Relaxed structures from a DFT study of these cases:
- the reaction O-H* + RuO4 → O-RuO3(OH)* at a full inhibitor layer of methanesulfonic acid (bound by MeSO3H + OH* → CH3SO3* + H2O; 3.4 per nm²), less one molecule per cell, on amorphous SiO2 with 4.1 OH per nm²
- RuO4 adsorbed on a full inhibitor layer of methanesulfonic acid (bound by MeSO3H + OH* → CH3SO3* + H2O; 3.4 per nm²), less one molecule per cell, on amorphous SiO2 with 4.1 OH per nm²
- the reaction [CH2O3S]H* + RuO4 → [CH2O3S]ORuO2(OH)* at a full inhibitor layer of methanesulfonic acid (bound by MeSO3H + OH* → CH3SO3* + H2O; 3.4 per nm²), less one molecule per cell, on amorphous SiO2 with 4.1 OH per nm²
- the reaction O-H* + RuO4 → O-RuO3(OH)* at a full inhibitor layer of methanesulfonic acid (bound by MeSO3H + OH* → CH3SO3* + H2O; 3.4 per nm²) on amorphous SiO2 with 4.1 OH per nm²
- the reaction [CH2O3S]H* + RuO4 → [CH2O3S]ORuO2(OH)* at a full inhibitor layer of methanesulfonic acid (bound by MeSO3H + OH* → CH3SO3* + H2O; 3.4 per nm²) on amorphous SiO2 with 4.1 OH per nm²
- RuO4 adsorbed on a full inhibitor layer of methanesulfonic acid (bound by MeSO3H + OH* → CH3SO3* + H2O; 3.4 per nm²) on amorphous SiO2 with 4.1 OH per nm²

They can include metastable forms and reference structures, such as a clean host or a free molecule. Learned potentials proposed many of the starting structures, and made any amorphous part.

A slab (C5H22O74RuS5Si29), relaxed in r2SCAN+rVV10 with the first 34 atoms held:
136
Lattice="12.0481 0 0 -0.1842 12.0409 0 0 0 27.5" pbc="T T F"
H 6.495 8.504 6
H 1.397 2.37 6.221
H 5.891 4.253 6.189
H 11.44 11.547 6.235
O 0.269 11.591 6.618
O 0.771 2.226 6.933
O 8.161 3.645 7.092
H 10.633 4.226 7.212
Si 6.606 3.958 7.436
Si 6.571 8.685 7.449
Si 0.771 0.764 7.654
O 7.192 10.182 7.743
H 2.94 4.14 7.884
Si 9.444 3.98 8.027
O 5.941 2.668 8.148
O 7.549 7.546 8.092
O 5.076 8.57 8.086
O 2.237 0.405 8.21
O 6.488 5.182 8.481
O 9.145 0.083 8.704
O 11.695 0.874 8.784
O 9.067 5.368 8.81
O 3.884 10.753 8.875
O 9.703 2.679 8.951
Si 7.654 6.183 8.968
Si 7.948 10.878 9
Si 3.326 0.06 9.347
Si 10.2 1.178 9.301
Si 4.285 9.267 9.312
O 8.806 9.659 9.647
O 2.968 8.441 9.835
O 6.863 11.426 10.101
O 5.329 9.28 10.562
O 2.308 11.819 10.685
Si 3.018 4.297 9.329
O 3.064 5.893 9.447
O 4.476 1.157 9.657
Si 5.359 2.51 9.656
O 4.375 3.732 9.998
O 1.796 3.622 10.154
O 7.329 6.434 10.527
Si 2.87 7.018 10.558
O 6.55 2.632 10.755
O 10.313 1.091 10.908
O 1.405 6.778 11.211
Si 9.191 9.474 11.222
O 11.72 3.255 11.536
O 10.666 10.02 11.508
O 4.131 7.033 11.591
Si 1.286 3.31 11.664
O 9.019 7.956 11.743
Si 7.096 11.479 11.711
O 9.035 3.163 11.806
Si 10.449 2.347 11.935
Si 4.975 8.402 11.927
Si 7.583 2.45 11.983
Si 7.678 7.071 11.963
Si 1.99 0.29 12.133
O 7.898 0.872 12.083
O 8.164 10.356 12.095
O 1.969 1.931 12.21
O 0.286 11.853 12.301
O 6.422 7.956 12.484
O 1.64 4.589 12.639
Si 1.117 6.137 12.668
O 5.851 11.277 12.731
Si 11.409 10.647 12.8
O 3.991 9.249 12.88
O 7.956 5.914 13.059
O 11.618 6.223 13.182
O 2.728 11.575 13.224
O 0.261 9.415 13.333
O 10.764 1.82 13.425
O 6.979 2.855 13.439
H 5.294 5.303 13.674
O 1.874 7.17 13.678
O 10.334 11.276 13.873
Si 3.333 10.264 13.964
Si 1.123 8.479 14.332
Si 5.867 11.361 14.367
Si 10.208 0.724 14.471
H 3.836 5.645 14.65
Si 8.468 5.649 14.564
O 9.031 4.143 14.72
C 4.86 5.27 14.673
O 6.144 0.84 14.849
O 8.694 1.176 14.762
Si 7.295 1.968 14.778
Si 11.259 6.517 14.752
O 2.289 9.431 14.897
O 7.125 10.453 14.893
O 4.501 10.764 14.948
O 9.681 6.654 14.957
H 4.898 4.273 15.109
O 5.625 7.703 15.183
O -0.004 7.824 15.315
O 0.896 11.988 15.333
H 9.539 3.957 15.537
O 11.891 5.176 15.489
O 7.23 5.879 15.625
S 5.732 6.381 15.721
O 10.962 0.871 15.93
O 7.09 2.881 16.129
H 10.963 10.08 16.13
H 1.207 2.98 16.219
O 8.399 8.853 16.169
S 7.752 10.116 16.323
S 0.199 0.105 16.459
O 2.471 6.862 16.567
O 8.531 11.249 16.727
H 5.681 9.23 16.948
C 1.205 3.693 17.04
O 10.608 3.802 17.007
H 2.047 4.381 16.972
S 11.781 4.64 16.976
C 11.447 10.584 16.963
O 4.83 2.982 17.077
O 5.357 6.16 17.087
H 0.266 10.022 17.31
S 6.159 2.56 17.403
C 6.35 9.975 17.369
H 5.883 10.954 17.465
O 0.649 0.816 17.611
O 6.39 1.213 17.825
H 10.738 10.74 17.771
O 11.859 5.741 17.887
H 1.206 3.159 17.988
H 6.782 4.686 18.165
Ru 2.569 7.376 18.174
H 6.736 9.645 18.334
O 3.893 8.39 18.376
C 6.9 3.673 18.543
O 1.19 8.255 18.564
H 7.945 3.395 18.664
O 2.712 6.047 19.193
H 6.352 3.547 19.477

A slab (C5H22O74RuS5Si29), relaxed in r2SCAN+rVV10 with the first 34 atoms held:
136
Lattice="12.0481 0 0 -0.1842 12.0409 0 0 0 27.5" pbc="T T F"
H 6.495 8.504 6
H 1.397 2.37 6.221
H 5.891 4.253 6.189
H 11.44 11.547 6.235
O 0.269 11.591 6.618
O 0.771 2.226 6.933
O 8.161 3.645 7.092
H 10.633 4.226 7.212
Si 6.606 3.958 7.436
Si 6.571 8.685 7.449
Si 0.771 0.764 7.654
O 7.192 10.182 7.743
H 2.94 4.14 7.884
Si 9.444 3.98 8.027
O 5.941 2.668 8.148
O 7.549 7.546 8.092
O 5.076 8.57 8.086
O 2.237 0.405 8.21
O 6.488 5.182 8.481
O 9.145 0.083 8.704
O 11.695 0.874 8.784
O 9.067 5.368 8.81
O 3.884 10.753 8.875
O 9.703 2.679 8.951
Si 7.654 6.183 8.968
Si 7.948 10.878 9
Si 3.326 0.06 9.347
Si 10.2 1.178 9.301
Si 4.285 9.267 9.312
O 8.806 9.659 9.647
O 2.968 8.441 9.835
O 6.863 11.426 10.101
O 5.329 9.28 10.562
O 2.308 11.819 10.685
Si 3.014 4.298 9.329
O 3.051 5.894 9.452
O 4.476 1.158 9.658
Si 5.358 2.512 9.656
O 4.374 3.735 9.996
O 1.795 3.62 10.155
O 7.328 6.435 10.526
Si 2.867 7.02 10.563
O 6.548 2.635 10.757
O 10.317 1.094 10.907
O 1.407 6.783 11.23
Si 9.192 9.475 11.222
O 11.721 3.261 11.543
O 10.666 10.019 11.51
O 4.132 7.033 11.592
Si 1.288 3.31 11.667
O 9.02 7.956 11.741
Si 7.098 11.481 11.711
O 9.035 3.167 11.804
Si 10.449 2.352 11.933
Si 4.976 8.402 11.927
Si 7.584 2.451 11.981
Si 7.678 7.073 11.961
Si 1.99 0.289 12.133
O 7.903 0.873 12.077
O 8.166 10.357 12.095
O 1.968 1.929 12.21
O 0.288 11.849 12.302
O 6.423 7.958 12.485
O 1.653 4.585 12.643
Si 1.128 6.131 12.685
O 5.856 11.284 12.736
Si 11.412 10.642 12.802
O 3.992 9.251 12.879
O 7.955 5.917 13.058
O 11.632 6.2 13.213
O 2.733 11.578 13.223
O 0.265 9.407 13.329
O 10.76 1.818 13.421
O 6.983 2.849 13.44
H 5.258 5.276 13.733
O 1.882 7.165 13.697
O 10.337 11.272 13.876
Si 3.335 10.266 13.963
Si 1.128 8.48 14.336
Si 5.87 11.363 14.371
Si 10.209 0.722 14.466
Si 8.471 5.663 14.562
O 9.047 4.161 14.716
C 4.846 5.263 14.742
H 3.822 5.639 14.732
O 8.694 1.168 14.76
Si 7.297 1.965 14.779
Si 11.258 6.526 14.772
O 6.146 0.839 14.865
O 2.293 9.435 14.897
O 7.124 10.451 14.9
O 4.503 10.766 14.949
O 9.677 6.678 14.951
H 4.893 4.276 15.197
O 5.626 7.706 15.183
O 0 7.834 15.324
O 0.877 11.943 15.31
H 9.517 3.977 15.554
O 11.862 5.194 15.556
O 7.236 5.885 15.627
S 5.741 6.396 15.747
O 10.97 0.883 15.922
O 7.106 2.897 16.117
O 8.374 8.846 16.198
H 10.943 10.094 16.207
S 7.74 10.117 16.336
S 0.207 0.115 16.447
H 1.129 3.023 16.497
O 2.486 6.931 16.657
O 8.528 11.244 16.735
H 5.657 9.255 16.96
C 11.439 10.623 17.017
O 10.521 3.901 17.099
S 11.692 4.744 17.066
O 5.398 6.204 17.125
O 4.908 3.011 17.191
H 1.957 4.479 17.153
C 1.109 3.804 17.251
S 6.252 2.589 17.443
C 6.331 9.999 17.376
H 0.252 10.063 17.379
H 5.873 10.983 17.46
O 0.695 0.859 17.562
H 10.738 10.821 17.823
O 6.504 1.244 17.86
O 11.728 5.897 17.912
H 1.079 3.351 18.24
H 6.906 4.721 18.152
Ru 2.552 7.425 18.271
H 6.708 9.677 18.346
C 7.061 3.711 18.525
O 3.926 8.354 18.538
H 8.115 3.446 18.567
O 1.211 8.377 18.62
O 2.577 6.076 19.274
H 6.588 3.585 19.498

A slab (C5H22O74RuS5Si29), relaxed in r2SCAN+rVV10 with the first 34 atoms held:
136
Lattice="12.0481 0 0 -0.1842 12.0409 0 0 0 27.5" pbc="T T F"
H 6.495 8.504 6
H 1.397 2.37 6.221
H 5.891 4.253 6.189
H 11.44 11.547 6.235
O 0.269 11.591 6.618
O 0.771 2.226 6.933
O 8.161 3.645 7.092
H 10.633 4.226 7.212
Si 6.606 3.958 7.436
Si 6.571 8.685 7.449
Si 0.771 0.764 7.654
O 7.192 10.182 7.743
H 2.94 4.14 7.884
Si 9.444 3.98 8.027
O 5.941 2.668 8.148
O 7.549 7.546 8.092
O 5.076 8.57 8.086
O 2.237 0.405 8.21
O 6.488 5.182 8.481
O 9.145 0.083 8.704
O 11.695 0.874 8.784
O 9.067 5.368 8.81
O 3.884 10.753 8.875
O 9.703 2.679 8.951
Si 7.654 6.183 8.968
Si 7.948 10.878 9
Si 3.326 0.06 9.347
Si 10.2 1.178 9.301
Si 4.285 9.267 9.312
O 8.806 9.659 9.647
O 2.968 8.441 9.835
O 6.863 11.426 10.101
O 5.329 9.28 10.562
O 2.308 11.819 10.685
Si 3.014 4.297 9.329
O 3.047 5.893 9.454
O 4.475 1.159 9.658
Si 5.358 2.512 9.656
O 4.375 3.736 9.996
O 1.796 3.616 10.156
O 7.328 6.435 10.526
Si 2.865 7.02 10.564
O 6.548 2.633 10.757
O 10.319 1.095 10.907
O 1.406 6.784 11.235
Si 9.191 9.475 11.223
O 11.723 3.262 11.545
O 10.665 10.02 11.512
O 4.131 7.033 11.592
Si 1.29 3.309 11.668
O 9.02 7.956 11.741
Si 7.099 11.482 11.71
O 9.035 3.168 11.803
Si 10.45 2.353 11.933
Si 4.976 8.402 11.926
Si 7.586 2.451 11.98
Si 7.678 7.073 11.961
Si 1.99 0.288 12.133
O 7.907 0.873 12.078
O 8.162 10.355 12.095
O 1.969 1.928 12.211
O 0.288 11.849 12.303
O 6.423 7.959 12.485
O 1.658 4.584 12.643
Si 1.131 6.129 12.69
O 5.855 11.29 12.735
Si 11.411 10.643 12.805
O 3.995 9.252 12.879
O 7.954 5.919 13.059
O 11.637 6.191 13.224
O 2.735 11.577 13.223
O 0.265 9.407 13.329
O 10.757 1.819 13.421
O 6.984 2.85 13.439
O 1.883 7.165 13.701
H 5.258 5.253 13.756
O 10.334 11.273 13.877
Si 3.337 10.266 13.963
Si 1.129 8.481 14.337
Si 5.87 11.367 14.371
Si 10.208 0.723 14.466
Si 8.471 5.669 14.563
O 9.046 4.167 14.719
O 8.694 1.172 14.768
Si 7.297 1.968 14.78
C 4.847 5.252 14.764
H 3.822 5.625 14.752
Si 11.259 6.527 14.781
O 6.147 0.842 14.869
O 2.296 9.435 14.897
O 7.126 10.455 14.895
O 4.504 10.767 14.949
O 9.678 6.684 14.95
H 4.898 4.27 15.231
O 5.616 7.703 15.183
O 0.001 7.838 15.326
O 0.862 11.915 15.287
H 9.508 3.984 15.561
O 11.853 5.2 15.582
O 7.239 5.894 15.631
S 5.742 6.398 15.756
O 10.975 0.888 15.92
O 7.101 2.91 16.11
O 8.37 8.84 16.185
S 7.745 10.115 16.328
H 10.938 10.098 16.25
S 0.215 0.117 16.435
H 1.092 3.028 16.608
O 2.48 6.929 16.668
O 8.543 11.237 16.726
H 5.656 9.272 16.95
C 11.442 10.643 17.045
O 10.49 3.935 17.131
S 11.661 4.779 17.098
O 5.406 6.214 17.137
O 4.932 2.999 17.242
H 1.925 4.508 17.203
C 1.073 3.841 17.326
C 6.338 10.005 17.371
H 0.256 10.087 17.412
O 0.732 0.877 17.526
S 6.286 2.591 17.459
H 5.891 10.994 17.464
O 6.566 1.249 17.866
O 11.686 5.948 17.923
H 10.749 10.863 17.851
H 6.916 4.732 18.163
H 1.038 3.433 18.334
Ru 2.557 7.451 18.273
H 6.713 9.67 18.338
H 8.172 3.485 18.517
C 7.111 3.723 18.52
O 3.93 8.39 18.508
O 1.215 8.401 18.624
O 2.595 6.12 19.299
H 6.68 3.577 19.509

A slab (C5H22O70S5Si29), relaxed in r2SCAN+rVV10 with the first 34 atoms held:
131
Lattice="12.0481 0 0 -0.1842 12.0409 0 0 0 27.5" pbc="T T F"
H 6.495 8.504 6
H 1.397 2.37 6.221
H 5.891 4.253 6.189
H 11.44 11.547 6.235
O 0.269 11.591 6.618
O 0.771 2.226 6.933
O 8.161 3.645 7.092
H 10.633 4.226 7.212
Si 6.606 3.958 7.436
Si 6.571 8.685 7.449
Si 0.771 0.764 7.654
O 7.192 10.182 7.743
H 2.94 4.14 7.884
Si 9.444 3.98 8.027
O 5.941 2.668 8.148
O 7.549 7.546 8.092
O 5.076 8.57 8.086
O 2.237 0.405 8.21
O 6.488 5.182 8.481
O 9.145 0.083 8.704
O 11.695 0.874 8.784
O 9.067 5.368 8.81
O 3.884 10.753 8.875
O 9.703 2.679 8.951
Si 7.654 6.183 8.968
Si 7.948 10.878 9
Si 3.326 0.06 9.347
Si 10.2 1.178 9.301
Si 4.285 9.267 9.312
O 8.806 9.659 9.647
O 2.968 8.441 9.835
O 6.863 11.426 10.101
O 5.329 9.28 10.562
O 2.308 11.819 10.685
Si 3.006 4.289 9.332
O 3.025 5.886 9.462
O 4.476 1.159 9.658
Si 5.357 2.513 9.656
O 4.375 3.739 9.995
O 1.795 3.585 10.151
O 7.314 6.447 10.518
Si 2.852 7.02 10.567
O 6.549 2.628 10.76
O 10.336 1.102 10.907
Si 9.195 9.48 11.222
O 1.397 6.778 11.252
O 10.665 10.026 11.528
O 11.746 3.268 11.593
O 4.128 7.035 11.586
Si 1.318 3.301 11.681
O 9.023 7.959 11.731
Si 7.101 11.484 11.71
O 9.045 3.17 11.785
Si 10.461 2.357 11.939
Si 7.678 7.083 11.947
Si 4.975 8.4 11.925
Si 7.599 2.452 11.974
Si 2 0.279 12.141
O 7.916 0.872 12.084
O 8.162 10.355 12.096
O 1.985 1.914 12.217
O 0.305 11.82 12.332
O 6.422 7.957 12.489
O 1.755 4.582 12.616
Si 1.198 6.112 12.723
O 5.857 11.293 12.734
Si 11.401 10.637 12.833
O 4.007 9.248 12.891
O 7.963 5.915 13.021
O 2.761 11.573 13.219
O 10.717 1.811 13.428
O 7.01 2.851 13.439
O 11.739 6.064 13.353
O 0.2 9.382 13.401
H 5.318 5.505 13.471
O 1.931 7.221 13.665
O 10.332 11.276 13.906
Si 3.348 10.263 13.969
Si 1.141 8.474 14.355
Si 5.876 11.367 14.367
Si 10.2 0.724 14.494
C 4.951 5.268 14.467
H 3.883 5.47 14.544
Si 8.486 5.7 14.527
H 5.163 4.234 14.726
O 9.064 4.189 14.671
O 8.689 1.171 14.829
Si 7.295 1.972 14.786
O 6.136 0.849 14.857
Si 11.278 6.489 14.861
O 9.697 6.717 14.886
O 2.287 9.46 14.904
O 7.144 10.472 14.885
O 4.517 10.765 14.958
O 5.553 7.683 15.227
O 1.102 0.029 15.254
O 0.671 3.179 15.309
H 9.768 4.067 15.318
O 0.086 7.764 15.387
O 7.248 5.927 15.572
S 5.714 6.324 15.65
O 1.925 5.244 15.821
O 10.972 0.898 15.947
O 11.517 5.215 15.91
O 7.026 2.956 16.075
S 0.82 4.367 16.084
O 8.335 8.744 16.079
S 7.79 10.047 16.28
H 11.137 10.164 16.29
S 0.289 0.248 16.416
H 4.445 2.108 16.673
O 8.668 11.103 16.684
O 5.293 5.952 16.963
H 5.692 9.269 16.96
C 11.641 10.737 17.066
H 4.627 3.814 17.263
C 6.413 9.973 17.369
H 0.505 10.237 17.393
O 0.787 1.052 17.488
C 4.83 2.761 17.455
H 6.011 10.977 17.49
S 6.577 2.544 17.562
O 6.869 1.154 17.749
C 0.718 4.035 17.804
H 10.964 10.916 17.897
H 1.575 3.41 18.047
H 11.852 3.482 18.003
H 0.751 4.986 18.33
H 6.814 9.613 18.317
H 4.433 2.461 18.425
O 7.146 3.519 18.429

A slab (C5H22O74RuS5Si29), relaxed in r2SCAN+rVV10 with the first 34 atoms held:
136
Lattice="12.0481 0 0 -0.1842 12.0409 0 0 0 27.5" pbc="T T F"
H 6.495 8.504 6
H 1.397 2.37 6.221
H 5.891 4.253 6.189
H 11.44 11.547 6.235
O 0.269 11.591 6.618
O 0.771 2.226 6.933
O 8.161 3.645 7.092
H 10.633 4.226 7.212
Si 6.606 3.958 7.436
Si 6.571 8.685 7.449
Si 0.771 0.764 7.654
O 7.192 10.182 7.743
H 2.94 4.14 7.884
Si 9.444 3.98 8.027
O 5.941 2.668 8.148
O 7.549 7.546 8.092
O 5.076 8.57 8.086
O 2.237 0.405 8.21
O 6.488 5.182 8.481
O 9.145 0.083 8.704
O 11.695 0.874 8.784
O 9.067 5.368 8.81
O 3.884 10.753 8.875
O 9.703 2.679 8.951
Si 7.654 6.183 8.968
Si 7.948 10.878 9
Si 3.326 0.06 9.347
Si 10.2 1.178 9.301
Si 4.285 9.267 9.312
O 8.806 9.659 9.647
O 2.968 8.441 9.835
O 6.863 11.426 10.101
O 5.329 9.28 10.562
O 2.308 11.819 10.685
Si 3.015 4.303 9.326
O 3.05 5.898 9.448
O 4.475 1.159 9.659
Si 5.354 2.514 9.653
O 4.376 3.74 9.994
O 1.797 3.616 10.142
O 7.326 6.423 10.531
Si 2.848 7.019 10.563
O 6.55 2.628 10.75
O 10.31 1.112 10.912
O 1.386 6.765 11.225
Si 9.207 9.472 11.219
O 11.731 3.3 11.527
O 10.669 10.04 11.534
O 4.115 7.036 11.592
Si 1.304 3.335 11.665
O 9.002 7.959 11.735
Si 7.109 11.463 11.705
O 9.023 3.17 11.812
Si 10.46 2.388 11.915
Si 4.956 8.41 11.924
Si 7.569 2.461 11.987
Si 7.667 7.059 11.97
Si 1.986 0.303 12.131
O 7.843 0.872 12.137
O 8.21 10.38 12.093
O 1.966 1.941 12.198
O 0.287 11.857 12.33
O 6.396 7.94 12.499
O 1.725 4.606 12.618
Si 1.179 6.146 12.718
O 5.883 11.105 12.7
O 3.953 9.271 12.847
Si 11.35 10.705 12.848
O 7.97 5.921 13.092
O 2.758 11.621 13.219
O 11.721 6.1 13.345
O 10.77 1.891 13.41
O 6.961 2.905 13.435
O 0.123 9.461 13.465
H 5.104 5.794 13.64
O 1.892 7.304 13.614
Si 3.332 10.286 13.949
O 10.258 11.4 13.883
Si 5.936 11.187 14.326
Si 1.111 8.534 14.353
Si 10.194 0.858 14.496
O 6.336 0.67 14.689
C 5.036 5.506 14.687
Si 8.297 6.104 14.682
Si 7.213 1.993 14.764
Si 11.243 6.569 14.836
O 9.691 6.923 14.775
O 8.758 1.54 14.87
H 5.634 4.625 14.903
O 2.256 9.523 14.889
O 7.132 10.243 14.943
O 4.517 10.774 14.927
H 3.993 5.358 14.97
H 4.111 1.346 15.056
O 1.081 0.051 15.243
O 7.087 7.086 15.229
H 3.715 3.081 15.344
O 0.565 3.243 15.297
O 4.876 8.016 15.341
O 0.09 7.803 15.394
O 8.391 4.749 15.551
O 1.836 5.318 15.675
S 5.596 6.831 15.695
C 3.91 2.112 15.798
O 10.974 0.961 15.944
O 11.439 5.307 15.905
O 6.511 2.781 16.035
H 9.525 3.225 16.027
S 0.746 4.451 16.034
O 8.794 9.161 16.326
H 11.059 10.245 16.309
S 0.28 0.296 16.409
H 3.058 1.81 16.409
S 7.867 10.243 16.365
O 8.373 11.563 16.605
S 5.253 2.266 16.938
O 9.713 3.278 16.979
O 5.634 6.43 17.066
C 11.583 10.812 17.077
H 6.079 8.988 17.25
O 8.962 6.482 17.333
H 0.422 10.279 17.418
O 5.596 0.986 17.474
O 0.81 1.105 17.461
C 6.563 9.928 17.498
H 5.869 10.766 17.463
Ru 8.85 4.826 17.619
O 4.95 3.354 17.806
C 0.776 4.154 17.761
H 10.912 11.03 17.905
H 11.98 3.521 18.02
H 1.713 3.635 17.959
O 7.3 4.483 18.111
H 0.752 5.115 18.271
H 7.037 9.875 18.477
O 9.814 4.624 18.987

A slab (C5H22O70S5Si29), relaxed in r2SCAN+rVV10 with the first 34 atoms held:
131
Lattice="12.0481 0 0 -0.1842 12.0409 0 0 0 27.5" pbc="T T F"
H 6.495 8.504 6
H 1.397 2.37 6.221
H 5.891 4.253 6.189
H 11.44 11.547 6.235
O 0.269 11.591 6.618
O 0.771 2.226 6.933
O 8.161 3.645 7.092
H 10.633 4.226 7.212
Si 6.606 3.958 7.436
Si 6.571 8.685 7.449
Si 0.771 0.764 7.654
O 7.192 10.182 7.743
H 2.94 4.14 7.884
Si 9.444 3.98 8.027
O 5.941 2.668 8.148
O 7.549 7.546 8.092
O 5.076 8.57 8.086
O 2.237 0.405 8.21
O 6.488 5.182 8.481
O 9.145 0.083 8.704
O 11.695 0.874 8.784
O 9.067 5.368 8.81
O 3.884 10.753 8.875
O 9.703 2.679 8.951
Si 7.654 6.183 8.968
Si 7.948 10.878 9
Si 3.326 0.06 9.347
Si 10.2 1.178 9.301
Si 4.285 9.267 9.312
O 8.806 9.659 9.647
O 2.968 8.441 9.835
O 6.863 11.426 10.101
O 5.329 9.28 10.562
O 2.308 11.819 10.685
Si 3.01 4.296 9.332
O 3.023 5.891 9.467
O 4.473 1.161 9.658
Si 5.357 2.514 9.656
O 4.376 3.741 9.993
O 1.798 3.602 10.156
O 7.327 6.435 10.525
Si 2.86 7.024 10.575
O 6.548 2.634 10.757
O 10.327 1.099 10.907
Si 9.194 9.474 11.221
O 1.411 6.794 11.273
O 10.668 10.018 11.514
O 11.73 3.271 11.558
O 4.136 7.032 11.591
Si 1.299 3.304 11.673
O 9.026 7.954 11.736
Si 7.103 11.481 11.711
O 9.038 3.169 11.801
Si 10.455 2.357 11.932
Si 4.98 8.402 11.926
Si 7.589 2.45 11.978
Si 7.681 7.077 11.956
Si 1.997 0.283 12.137
O 7.913 0.873 12.072
O 8.169 10.356 12.095
O 1.97 1.921 12.217
O 0.3 11.831 12.31
O 6.431 7.968 12.477
O 1.691 4.575 12.645
Si 1.158 6.116 12.725
O 5.865 11.288 12.742
Si 11.414 10.634 12.81
O 3.999 9.247 12.882
O 7.951 5.924 13.054
O 2.752 11.575 13.218
O 11.679 6.138 13.299
O 0.25 9.385 13.341
O 10.76 1.814 13.417
O 6.986 2.841 13.438
O 1.908 7.16 13.734
H 5.282 5.248 13.767
O 10.347 11.268 13.889
Si 3.347 10.265 13.964
Si 1.135 8.479 14.347
Si 5.881 11.362 14.378
Si 10.213 0.722 14.466
Si 8.477 5.683 14.557
O 9.052 4.181 14.701
H 3.841 5.636 14.744
O 8.699 1.164 14.768
Si 7.303 1.964 14.779
C 4.866 5.266 14.773
Si 11.264 6.52 14.835
O 6.154 0.837 14.879
O 9.681 6.706 14.932
O 2.294 9.446 14.897
O 7.14 10.455 14.904
O 4.514 10.761 14.953
O 5.649 7.721 15.14
O 0.9 12.033 15.244
H 4.912 4.293 15.257
O 0.035 7.824 15.36
H 9.464 3.973 15.564
O 7.253 5.905 15.634
O 11.785 5.221 15.734
S 5.76 6.429 15.747
O 10.979 0.909 15.919
O 7.121 2.91 16.108
O 8.353 8.804 16.184
S 7.765 10.096 16.329
H 11.095 10.164 16.31
S 0.277 0.236 16.406
O 8.599 11.194 16.72
H 5.67 9.286 16.994
O 5.415 6.283 17.127
C 11.601 10.745 17.079
O 4.943 2.978 17.229
H 1.043 3.287 17.177
O 10.326 3.899 17.15
S 11.376 4.887 17.233
C 6.365 10.022 17.39
H 0.453 10.236 17.424
O 0.785 1.059 17.455
S 6.303 2.595 17.456
H 5.931 11.019 17.467
C 0.81 4.148 17.798
H 1.595 4.901 17.773
O 6.601 1.261 17.879
O 11.113 6.105 17.933
H 10.92 10.949 17.901
H 6.894 4.753 18.144
H 6.754 9.709 18.358
H 8.164 3.528 18.523
C 7.099 3.75 18.513
H 0.622 3.816 18.818
H 6.657 3.605 19.498

A slab (C5H22O74RuS5Si29), relaxed in r2SCAN+rVV10 with the first 34 atoms held:
136
Lattice="12.0481 0 0 -0.1842 12.0409 0 0 0 27.5" pbc="T T F"
H 6.495 8.504 6
H 1.397 2.37 6.221
H 5.891 4.253 6.189
H 11.44 11.547 6.235
O 0.269 11.591 6.618
O 0.771 2.226 6.933
O 8.161 3.645 7.092
H 10.633 4.226 7.212
Si 6.606 3.958 7.436
Si 6.571 8.685 7.449
Si 0.771 0.764 7.654
O 7.192 10.182 7.743
H 2.94 4.14 7.884
Si 9.444 3.98 8.027
O 5.941 2.668 8.148
O 7.549 7.546 8.092
O 5.076 8.57 8.086
O 2.237 0.405 8.21
O 6.488 5.182 8.481
O 9.145 0.083 8.704
O 11.695 0.874 8.784
O 9.067 5.368 8.81
O 3.884 10.753 8.875
O 9.703 2.679 8.951
Si 7.654 6.183 8.968
Si 7.948 10.878 9
Si 3.326 0.06 9.347
Si 10.2 1.178 9.301
Si 4.285 9.267 9.312
O 8.806 9.659 9.647
O 2.968 8.441 9.835
O 6.863 11.426 10.101
O 5.329 9.28 10.562
O 2.308 11.819 10.685
Si 3.009 4.298 9.331
O 3.037 5.893 9.46
O 4.475 1.159 9.657
Si 5.356 2.513 9.656
O 4.371 3.736 9.995
O 1.79 3.619 10.159
O 7.328 6.434 10.525
Si 2.866 7.023 10.569
O 6.541 2.634 10.765
O 10.317 1.093 10.907
Si 9.193 9.476 11.221
O 1.412 6.798 11.253
O 10.665 10.027 11.507
O 11.718 3.26 11.553
O 4.138 7.031 11.591
Si 1.286 3.311 11.672
O 9.026 7.955 11.739
Si 7.098 11.478 11.711
O 9.032 3.167 11.801
Si 10.445 2.349 11.934
Si 4.979 8.403 11.927
Si 7.584 2.447 11.984
Si 7.683 7.074 11.957
Si 1.993 0.29 12.134
O 7.905 0.87 12.08
O 8.164 10.353 12.096
O 1.968 1.931 12.211
O 0.293 11.845 12.302
O 6.429 7.959 12.481
O 1.651 4.588 12.647
Si 1.131 6.135 12.703
O 5.856 11.28 12.736
Si 11.413 10.641 12.803
O 3.992 9.247 12.878
O 7.96 5.911 13.049
O 11.63 6.207 13.224
O 2.748 11.581 13.213
O 0.254 9.394 13.322
O 10.738 1.813 13.423
O 6.997 2.843 13.45
H 5.259 5.233 13.581
O 1.882 7.161 13.728
O 10.345 11.266 13.885
Si 3.335 10.267 13.96
Si 1.123 8.488 14.344
Si 5.868 11.355 14.372
Si 10.206 0.712 14.474
C 4.845 5.184 14.586
H 3.803 5.507 14.585
Si 8.462 5.667 14.558
O 9.036 4.165 14.741
O 8.688 1.142 14.787
Si 7.297 1.952 14.79
Si 11.249 6.542 14.779
O 6.141 0.833 14.863
O 2.277 9.457 14.888
O 7.121 10.442 14.898
O 4.502 10.759 14.948
H 4.933 4.195 15.031
O 9.664 6.681 14.95
O 5.526 7.655 15.096
O 1.079 0.04 15.217
O -0.003 7.844 15.335
H 9.519 3.971 15.562
O 11.836 5.202 15.57
O 7.182 5.882 15.586
S 5.675 6.337 15.617
O 10.962 0.903 15.927
O 7.103 2.887 16.126
O 8.222 8.702 16.159
S 7.716 10.026 16.323
S 0.306 0.315 16.398
H 11.186 10.22 16.444
O 8.615 11.067 16.723
H 1.428 3.341 16.924
O 2.308 5.171 17.043
O 5.28 6.094 16.987
H 5.573 9.318 16.981
O 4.858 2.945 17.111
S 11.689 4.868 17.107
O 10.724 3.806 17.199
C 11.709 10.844 17.166
O 0.82 1.216 17.378
S 6.2 2.564 17.425
C 6.31 10.013 17.378
C 1.329 4.287 17.465
O 3.32 7.964 17.453
H 0.587 10.373 17.495
H 5.922 11.027 17.465
O 11.431 6.097 17.814
O 6.482 1.228 17.854
H 11.058 11.07 18.006
H 6.771 4.714 18.157
Ru 3.195 6.45 18.176
H 6.68 9.673 18.345
C 6.928 3.709 18.539
H 1.32 4.078 18.541
H 7.982 3.463 18.642
H 0.877 6.514 18.8
O 4.142 5.644 19.304
O 1.698 6.771 19.258
H 6.4 3.582 19.483
